Relaxed structures from a DFT study of an adlayer of NbCp on Si-terminated NbSi2(10-12)

They can include metastable forms and reference structures, such as a clean host or a free molecule. Learned potentials proposed many of the starting structures, and made any amorphous part.

A slab (C50H50Nb46Si80), relaxed in rev-vdW-DF2 with the first 60 atoms held:
226
Lattice="14.3393 0 0 -1.4309 14.2677 0 0 0 27.5" pbc="T T F"
Si 10.837 1.617 6
Si 6.56 2.243 6.037
Si -0.275 5.184 6
Si 9.787 5.81 6.037
Si 2.952 8.751 6
Si 13.014 9.377 6.037
Si 6.179 12.318 6
Si 1.902 12.944 6.037
Si 13.782 0.504 6.487
Si 2.67 4.071 6.487
Si 5.897 7.638 6.487
Si 9.124 11.205 6.487
Nb 8.364 0.541 6.881
Si 4.105 1.081 6.863
Nb 11.592 4.108 6.881
Si 7.332 4.648 6.863
Nb 0.479 7.675 6.881
Si 10.559 8.215 6.863
Nb 3.706 11.241 6.881
Si -0.553 11.782 6.863
Nb 0.284 2.986 7.313
Nb 3.511 6.553 7.313
Nb 6.738 10.12 7.313
Nb 9.965 13.687 7.313
Nb 1.702 0.082 7.744
Nb 4.929 3.648 7.744
Nb 8.156 7.215 7.744
Nb 11.384 10.782 7.744
Si 9.119 3.031 7.763
Si 12.346 6.598 7.763
Si 1.234 10.165 7.763
Si 4.461 13.732 7.763
Si 12.238 1.901 8.138
Si 1.126 5.468 8.138
Si 4.353 9.035 8.138
Si 7.58 12.602 8.138
Si 6.803 2.023 8.588
Si 2.526 2.649 8.626
Si 10.03 5.59 8.588
Si 5.753 6.216 8.626
Si 13.257 9.157 8.588
Si 8.981 9.783 8.626
Si 2.145 12.724 8.588
Si 12.208 13.35 8.626
Si 9.748 0.911 9.076
Si 12.975 4.478 9.076
Si 1.863 8.045 9.076
Si 5.09 11.611 9.076
Nb 4.331 0.947 9.47
Si 0.071 1.487 9.451
Nb 7.558 4.514 9.47
Si 3.298 5.054 9.451
Nb 10.785 8.081 9.47
Si 6.525 8.621 9.451
Nb -0.327 11.648 9.47
Si 9.753 12.188 9.451
Nb 10.589 3.393 9.901
Nb -0.523 6.959 9.901
Nb 2.704 10.526 9.901
Nb 5.931 14.093 9.901
Nb 12.011 0.462 10.304
Si 8.276 6.993 10.278
Nb 4.126 7.596 10.304
Si 0.391 14.127 10.278
Si 5.142 3.443 10.391
Nb 0.863 4.075 10.353
Si 11.596 10.577 10.391
Nb 7.317 11.209 10.352
Si 8.226 2.285 10.728
Si 11.435 5.848 10.708
Si 0.341 9.419 10.728
Si 3.55 12.981 10.708
Si 2.819 2.469 11.032
Si 9.273 9.603 11.032
Si 12.833 3.039 11.217
Si 5.963 5.963 11.247
Si 1.726 6.581 11.215
Si 4.948 10.172 11.217
Si 12.417 13.096 11.247
Si 8.18 13.715 11.215
Si 8.974 4.913 11.624
Si 1.089 12.048 11.624
Si 5.697 1.357 11.672
Si 12.151 8.491 11.672
Si 10.445 1.769 12.022
Si 2.56 8.903 12.022
Nb 0.406 1.427 12.061
Nb 3.536 4.882 12.076
Si 13.475 5.547 12.078
Nb 6.86 8.561 12.061
Nb 9.99 12.017 12.075
Si 5.591 12.68 12.078
Nb 3.328 0.196 12.304
Nb 9.782 7.329 12.304
Nb 6.722 3.766 12.522
Nb 13.176 10.9 12.522
Si 12.396 0.293 12.947
Nb 7.956 0.834 12.869
Nb 11.163 4.403 12.874
Si 4.511 7.427 12.947
Nb 0.071 7.968 12.869
Nb 3.278 11.537 12.875
Si 0.871 4.036 13.08
Si 7.327 11.169 13.079
Si 7.394 6.394 13.269
Si -0.492 13.528 13.269
Si 2.699 2.595 13.387
Si 9.155 9.728 13.387
Si 9.062 2.996 13.644
Si 1.177 10.129 13.644
Si 12.985 2.82 13.725
Si 1.799 6.314 13.68
Si 5.101 9.954 13.726
Si 8.254 13.448 13.68
Nb 5.026 2.053 14.161
Nb 11.481 9.185 14.162
Si 11.165 6.508 14.349
Si 3.282 13.644 14.347
H 6.998 4.471 14.454
H -0.886 11.604 14.455
Nb 10.829 1.394 14.67
Nb 13.553 5.483 14.705
Nb 2.943 8.528 14.669
Nb 5.669 12.615 14.704
H 4.562 5.055 14.922
Nb 8.917 5.132 14.903
H 11.016 12.187 14.922
Nb 1.034 12.266 14.899
Nb 2.442 0.634 15.025
C 6.335 3.708 14.978
Nb 8.895 7.767 15.024
C 12.79 10.841 14.978
C 5.038 4.177 15.345
C 11.492 11.309 15.346
H 14.123 1.603 15.533
H 6.237 8.736 15.534
H 7.563 1.983 15.763
C 6.629 2.535 15.769
H -0.322 9.116 15.764
C 13.083 9.668 15.77
H 2.649 5.662 15.943
H 5.12 6.712 15.885
H 9.104 12.795 15.942
H 11.575 13.846 15.883
C 12.115 0.085 16.22
C 0.605 1.355 16.198
C 2.914 6.685 16.197
C 4.229 7.22 16.221
C 7.059 8.487 16.199
C 9.369 13.818 16.197
H 1.714 3.287 16.312
C 4.526 3.304 16.309
H 11.539 3.881 16.322
H 8.168 10.419 16.314
C 10.98 10.435 16.309
H 3.655 11.014 16.322
C 1.649 2.24 16.59
C 5.487 2.285 16.562
H 8.937 3.44 16.578
C 12.341 4.562 16.575
C 8.103 9.372 16.591
C 11.942 9.417 16.564
H 1.054 10.578 16.574
C 4.457 11.695 16.575
C 0.886 0.074 16.746
C 9.928 0.551 16.729
C 12.22 5.964 16.732
H 6.72 6.322 16.705
C 7.339 7.206 16.745
C 2.042 7.685 16.728
C 4.335 13.098 16.731
H -1.165 13.458 16.706
H 8.864 0.488 16.825
C 12.05 1.373 16.819
H -0.233 3.235 16.804
H 3.588 3.456 16.816
C 13.695 4.224 16.776
H 11.283 6.509 16.804
H 0.978 7.623 16.823
C 4.164 8.508 16.82
H 6.222 10.368 16.806
H 10.043 10.588 16.817
C 5.811 11.357 16.777
H 3.399 13.642 16.802
C 0.088 5.405 17.027
C 13.509 6.492 16.987
C 6.542 12.539 17.027
C 5.625 13.626 16.986
C 10.708 1.65 17.135
H 12.887 1.985 17.105
C 2.821 8.785 17.134
H 5 9.121 17.105
C 8.794 4.317 17.239
C 0.91 11.453 17.237
H 7.237 0.392 17.253
H 5.38 1.486 17.289
H 1.131 5.449 17.311
H -0.648 7.525 17.256
H 11.835 8.618 17.29
H 7.586 12.583 17.311
C 2.565 1.492 17.374
H 6.526 4.335 17.448
C 9.019 8.624 17.374
H 12.981 11.471 17.444
C 2.1 0.168 17.467
C 8.554 7.299 17.466
H 10.338 2.52 17.663
H 2.451 9.655 17.662
H 3.43 1.858 17.911
C 7.498 4.428 17.915
H 9.885 8.989 17.911
C -0.386 11.563 17.912
H 9.027 6.525 18.057
H 1.142 13.661 18.058
H 10.844 4.437 18.258
C 9.765 4.487 18.333
C 1.88 11.623 18.331
H 2.959 11.573 18.256
C 7.685 4.721 19.244
C -0.2 11.854 19.242
C 9.097 4.746 19.507
C 1.212 11.88 19.505
H 6.896 4.906 19.972
H -0.99 12.038 19.969
H 9.565 4.947 20.47
H 1.679 12.079 20.469

A slab (C50H50Nb46Si80, net moment 1.8 μB), relaxed in rev-vdW-DF2 with the first 60 atoms held:
226
Lattice="14.3393 0 0 -1.4309 14.2677 0 0 0 27.5" pbc="T T F"
Si 10.837 1.617 6
Si 6.56 2.243 6.037
Si -0.275 5.184 6
Si 9.787 5.81 6.037
Si 2.952 8.751 6
Si 13.014 9.377 6.037
Si 6.179 12.318 6
Si 1.902 12.944 6.037
Si 13.782 0.504 6.487
Si 2.67 4.071 6.487
Si 5.897 7.638 6.487
Si 9.124 11.205 6.487
Nb 8.364 0.541 6.881
Si 4.105 1.081 6.863
Nb 11.592 4.108 6.881
Si 7.332 4.648 6.863
Nb 0.479 7.675 6.881
Si 10.559 8.215 6.863
Nb 3.706 11.241 6.881
Si -0.553 11.782 6.863
Nb 0.284 2.986 7.313
Nb 3.511 6.553 7.313
Nb 6.738 10.12 7.313
Nb 9.965 13.687 7.313
Nb 1.702 0.082 7.744
Nb 4.929 3.648 7.744
Nb 8.156 7.215 7.744
Nb 11.384 10.782 7.744
Si 9.119 3.031 7.763
Si 12.346 6.598 7.763
Si 1.234 10.165 7.763
Si 4.461 13.732 7.763
Si 12.238 1.901 8.138
Si 1.126 5.468 8.138
Si 4.353 9.035 8.138
Si 7.58 12.602 8.138
Si 6.803 2.023 8.588
Si 2.526 2.649 8.626
Si 10.03 5.59 8.588
Si 5.753 6.216 8.626
Si 13.257 9.157 8.588
Si 8.981 9.783 8.626
Si 2.145 12.724 8.588
Si 12.208 13.35 8.626
Si 9.748 0.911 9.076
Si 12.975 4.478 9.076
Si 1.863 8.045 9.076
Si 5.09 11.611 9.076
Nb 4.331 0.947 9.47
Si 0.071 1.487 9.451
Nb 7.558 4.514 9.47
Si 3.298 5.054 9.451
Nb 10.785 8.081 9.47
Si 6.525 8.621 9.451
Nb -0.327 11.648 9.47
Si 9.753 12.188 9.451
Nb 10.589 3.393 9.901
Nb -0.523 6.959 9.901
Nb 2.704 10.526 9.901
Nb 5.931 14.093 9.901
Si 5.081 3.423 10.326
Nb 0.87 4.053 10.286
Si 8.312 7.027 10.333
Si 11.53 10.573 10.338
Nb 7.321 11.191 10.265
Si 0.433 14.15 10.335
Nb 12.003 0.456 10.356
Nb 4.124 7.593 10.364
Si 8.221 2.288 10.721
Si 11.427 5.871 10.72
Si 0.326 9.438 10.698
Si 3.522 13.008 10.696
Si 6.004 5.974 11.118
Si 2.77 2.481 11.206
Si 12.835 3.046 11.186
Si 1.755 6.604 11.226
Si 9.203 9.619 11.219
Si 4.966 10.171 11.214
Si 12.465 13.107 11.151
Si 8.186 13.74 11.243
Si 8.982 4.946 11.612
Si 5.694 1.333 11.724
Si 12.165 8.502 11.683
Si 1.054 12.078 11.69
Nb 0.35 1.41 12.035
Nb 3.532 4.894 11.984
Nb 6.793 8.53 12.046
Nb 9.96 12.03 11.985
Si 13.576 5.446 12.065
Si 2.609 8.955 12.124
Si 5.644 12.58 12.055
Si 10.515 1.827 12.16
Nb 6.596 3.789 12.426
Nb 3.204 0.317 12.533
Nb 9.719 7.418 12.507
Nb 13.044 10.926 12.455
Si 0.952 3.932 12.818
Nb 0.096 7.892 12.805
Si 7.348 11.06 12.765
Nb 3.297 11.502 12.806
Nb 7.968 0.767 12.865
Nb 11.212 4.393 12.913
Si 12.475 0.093 13.002
Si 4.52 7.247 13.086
Si 4.409 2.743 13.38
Si 6.799 6.209 13.364
Si 0.967 10.132 13.447
Si -0.801 13.388 13.359
Si 8.861 3.027 13.476
Si 11.949 6.897 13.548
Si 10.901 9.93 13.462
Si 3.936 13.903 13.605
Si 12.727 2.447 13.703
Si 4.739 9.559 13.793
Si 2.153 5.926 13.948
Si 8.481 13.068 13.9
Nb 9.04 5.314 14.248
Nb 1.263 12.266 14.518
Nb 2.344 3.297 14.741
Nb 4.616 5.112 14.745
Nb -0.357 6.018 14.75
Nb 8.739 10.41 14.663
Nb 10.843 12.415 14.753
Nb 5.987 13.029 14.797
H 0.124 1.442 14.875
H 7.413 1.899 15.092
H 6.694 8.218 15.053
H 11.871 4.628 15.229
H -0.456 9.024 15.44
H 3.752 11.752 15.372
H 12.441 0.719 15.513
H 10.645 2.108 15.54
C 10.874 4.314 15.601
H 2.384 0.357 15.666
C 7.424 0.971 15.67
C 0.696 1.819 15.723
H 9.204 7.534 15.713
C 7.362 8.793 15.681
H 6.482 10.918 15.654
H 2.173 9.552 15.75
H -0.979 13.684 15.944
H 9.58 0.616 16.044
H 5.247 0.726 16.035
H -0.083 3.938 15.955
C -0.428 8.076 15.967
C 8.681 8.423 16.049
C 1.976 1.281 16.061
H 7.268 6.305 16.082
C 1.953 10.56 16.089
C 2.902 11.639 16.115
C 8.557 0.336 16.248
C 6.254 0.354 16.209
C 10.697 2.975 16.22
H 11.733 7.664 16.188
C 6.297 5.899 16.342
H 1.751 7.683 16.349
H 4.981 7.719 16.31
C 7.03 10.032 16.327
C 12.387 13.379 16.288
C 0.543 3.108 16.4
C 10.068 5.256 16.355
C 12.754 7.332 16.354
C 11.224 14.23 16.355
C 5.109 6.659 16.523
C 0.712 7.389 16.471
H 10.381 6.278 16.567
H 6.742 3.726 16.662
C 6.029 4.546 16.679
C 0.771 11.008 16.725
C 2.218 12.789 16.66
Nb 4.866 10.545 16.823
C 2.623 2.173 16.924
C 9.218 9.433 16.88
H -0.08 10.373 16.934
C 12.07 12.124 16.852
C 10.166 13.404 16.876
H 2.641 13.761 16.871
Nb 12.885 2.212 16.959
C 4.114 5.782 17.018
C 8.238 10.455 17
H 12.731 11.282 16.99
C 1.819 3.341 17.062
C 4.683 4.484 17.124
C 13.185 6.185 17.083
C 0.924 12.373 17.055
C 5.24 13.592 17.091
C 6.67 13.579 17.105
H 9.163 13.735 17.099
C 9.615 3.153 17.181
C 0.258 6.235 17.159
C 10.708 12.152 17.236
C 9.288 4.481 17.299
H 3.095 6.054 17.271
H 10.216 9.423 17.311
H 3.594 1.989 17.376
H 12.54 5.427 17.518
H 4.231 3.629 17.592
H 8.331 11.364 17.578
H 0.195 12.994 17.565
H 9.132 2.347 17.732
H 2.066 4.169 17.717
H 0.887 5.517 17.664
H 7.277 12.916 17.711
H 10.226 11.386 17.822
H 4.596 13.025 17.75
H 8.563 4.902 17.996
H 3.37 8.1 18.146
H 6.061 8.222 18.441
C 3.944 8.969 18.45
C 5.358 9.033 18.612
C 3.409 10.237 18.792
H 2.361 10.52 18.754
C 12.982 0.955 19.026
H 10.768 1.315 18.986
H 0.786 1.571 19.005
C 11.778 1.716 18.977
C 14.073 1.849 19.035
C 12.137 3.107 18.98
C 13.559 3.179 19.018
H 11.437 3.938 18.99
H -0.187 4.089 19.042
H 11.622 14.138 19.016
C 5.689 10.348 19.058
C 4.48 11.088 19.172
H 6.686 10.703 19.304
H 4.383 12.108 19.536

A slab (C50H50Nb46Si80), relaxed in rev-vdW-DF2 with the first 60 atoms held:
226
Lattice="14.3393 0 0 -1.4309 14.2677 0 0 0 27.5" pbc="T T F"
Si 10.837 1.617 6
Si 6.56 2.243 6.037
Si -0.275 5.184 6
Si 9.787 5.81 6.037
Si 2.952 8.751 6
Si 13.014 9.377 6.037
Si 6.179 12.318 6
Si 1.902 12.944 6.037
Si 13.782 0.504 6.487
Si 2.67 4.071 6.487
Si 5.897 7.638 6.487
Si 9.124 11.205 6.487
Nb 8.364 0.541 6.881
Si 4.105 1.081 6.863
Nb 11.592 4.108 6.881
Si 7.332 4.648 6.863
Nb 0.479 7.675 6.881
Si 10.559 8.215 6.863
Nb 3.706 11.241 6.881
Si -0.553 11.782 6.863
Nb 0.284 2.986 7.313
Nb 3.511 6.553 7.313
Nb 6.738 10.12 7.313
Nb 9.965 13.687 7.313
Nb 1.702 0.082 7.744
Nb 4.929 3.648 7.744
Nb 8.156 7.215 7.744
Nb 11.384 10.782 7.744
Si 9.119 3.031 7.763
Si 12.346 6.598 7.763
Si 1.234 10.165 7.763
Si 4.461 13.732 7.763
Si 12.238 1.901 8.138
Si 1.126 5.468 8.138
Si 4.353 9.035 8.138
Si 7.58 12.602 8.138
Si 6.803 2.023 8.588
Si 2.526 2.649 8.626
Si 10.03 5.59 8.588
Si 5.753 6.216 8.626
Si 13.257 9.157 8.588
Si 8.981 9.783 8.626
Si 2.145 12.724 8.588
Si 12.208 13.35 8.626
Si 9.748 0.911 9.076
Si 12.975 4.478 9.076
Si 1.863 8.045 9.076
Si 5.09 11.611 9.076
Nb 4.331 0.947 9.47
Si 0.071 1.487 9.451
Nb 7.558 4.514 9.47
Si 3.298 5.054 9.451
Nb 10.785 8.081 9.47
Si 6.525 8.621 9.451
Nb -0.327 11.648 9.47
Si 9.753 12.188 9.451
Nb 10.589 3.393 9.901
Nb -0.523 6.959 9.901
Nb 2.704 10.526 9.901
Nb 5.931 14.093 9.901
Nb 12.006 0.467 10.309
Nb 0.875 4.069 10.343
Si 8.266 6.984 10.291
Nb 4.115 7.6 10.295
Si 0.39 14.124 10.278
Si 5.132 3.448 10.392
Si 11.583 10.603 10.38
Nb 7.321 11.221 10.365
Si 8.229 2.292 10.726
Si 11.464 5.844 10.661
Si 0.34 9.413 10.737
Si 3.548 12.974 10.706
Si 2.815 2.458 11.038
Si 9.28 9.608 11.047
Si 12.843 3.015 11.196
Si 1.713 6.588 11.228
Si 4.964 10.166 11.217
Si 8.173 13.739 11.216
Si 5.971 5.994 11.335
Si 12.406 13.12 11.255
Si 8.977 4.862 11.634
Si 12.157 8.538 11.641
Si 1.098 12.046 11.601
Si 5.704 1.336 11.682
Si 2.545 8.907 12.034
Nb 0.407 1.415 12.059
Si 10.43 1.839 12.062
Nb 3.499 4.896 12.072
Si 13.533 5.5 12.052
Nb 6.864 8.514 12.094
Nb 9.986 12.022 12.091
Si 5.568 12.727 12.096
Nb 3.334 0.182 12.303
Nb 9.842 7.307 12.275
Nb 6.695 3.75 12.491
Nb 13.179 10.932 12.508
Nb 11.233 4.442 12.828
Nb 7.992 0.931 12.913
Si 4.536 7.441 12.928
Nb 0.01 7.97 12.903
Nb 3.258 11.517 12.874
Si 12.325 0.279 12.961
Si 0.9 3.971 13.076
Si 7.292 11.22 13.097
Si 7.721 6.18 13.324
Si -0.468 13.514 13.258
Si 2.788 2.577 13.393
Si 9.001 9.655 13.41
Si 12.993 2.747 13.708
Si 9.045 3.286 13.743
Si 1.674 6.26 13.721
Si 5.078 9.927 13.704
Si 1.17 10.133 13.689
Si 8.296 13.524 13.665
Si 11.742 6.922 13.972
Nb 11.404 9.443 14.081
Nb 5.104 1.943 14.206
Si 3.187 13.572 14.41
H 7.103 4.381 14.521
H -0.908 11.683 14.466
Nb 10.8 1.497 14.686
Nb 13.506 5.284 14.725
Nb 2.925 8.434 14.668
Nb 5.632 12.707 14.711
H 4.532 4.976 14.865
Nb 2.388 0.623 15.018
C 6.347 3.685 14.962
Nb 9.04 7.645 14.995
C 12.783 10.954 15.043
Nb 0.964 12.257 15.002
H 11.033 12.317 14.977
Nb 10.102 5.127 15.241
C 5.038 4.122 15.307
H 6.277 8.521 15.441
C 11.487 11.432 15.4
H 14.073 1.607 15.589
H -0.417 9.125 15.718
C 13.012 9.718 15.747
H 7.645 2.071 15.848
C 6.677 2.559 15.803
H 9.101 12.808 15.803
H 11.57 13.909 15.797
H 5.101 6.607 15.935
H 2.612 5.609 16.025
C 7.102 8.31 16.114
C 9.353 13.83 16.083
C 12.097 0.104 16.159
C 0.569 1.338 16.228
C 4.218 7.146 16.245
H 8.136 10.284 16.239
C 4.543 3.259 16.293
C 2.893 6.631 16.261
C 10.918 10.512 16.288
H 3.654 10.997 16.269
H 1.68 3.267 16.35
H 6.883 6.121 16.547
C 8.104 9.236 16.517
C 11.848 9.451 16.499
C 4.464 11.661 16.541
C 1.621 2.215 16.614
C 5.536 2.283 16.591
H 11.457 3.725 16.565
C 12.238 4.489 16.628
H 6.23 10.318 16.585
H 0.971 10.502 16.647
C 9.905 0.513 16.692
H 9.203 3.443 16.703
C 12.102 5.9 16.736
C 7.433 7.045 16.657
C 5.825 11.308 16.671
H -1.215 13.439 16.735
C 0.854 0.045 16.753
H 8.839 0.443 16.754
H 3.596 3.396 16.786
C 13.61 4.169 16.826
H 11.177 6.489 16.826
C 2.043 7.657 16.78
C 4.181 8.455 16.794
H 9.96 10.64 16.768
C 4.351 13.051 16.792
C 12.023 1.325 16.876
H -0.316 3.187 16.946
C 13.394 6.45 16.926
H 0.981 7.607 16.933
H 3.421 13.599 16.906
C -0.018 5.375 17.02
H 5.035 9.062 17.041
C 6.566 12.469 16.985
C 5.649 13.557 17.049
H 13.578 7.504 17.087
C 2.847 8.763 17.124
C 10.68 1.562 17.215
H 12.859 1.901 17.233
H 11.713 8.615 17.174
H 7.62 12.498 17.232
H 5.451 1.507 17.346
H 1.022 5.444 17.312
C 9.034 8.536 17.322
C 0.851 11.386 17.3
C 2.086 0.128 17.45
H 7.272 0.303 17.383
C 2.554 1.452 17.363
C 8.637 7.184 17.4
C 9.05 4.205 17.484
H 6.793 4.266 17.464
H 2.498 9.653 17.631
H 12.928 11.412 17.574
H 10.308 2.363 17.842
H 3.435 1.806 17.882
H 9.861 8.956 17.881
C 7.718 4.388 18.012
H 9.105 6.44 18.035
C -0.425 11.524 18.008
H 1.133 13.616 18.03
H 2.932 11.528 18.247
C 1.856 11.586 18.355
H 11.02 4.316 18.643
C 9.938 4.409 18.622
C 7.797 4.75 19.346
C -0.195 11.864 19.319
C 1.225 11.893 19.538
C 9.175 4.769 19.723
H 6.954 4.981 19.995
H -0.96 12.077 20.065
H 1.722 12.126 20.479
H 9.568 5.02 20.707
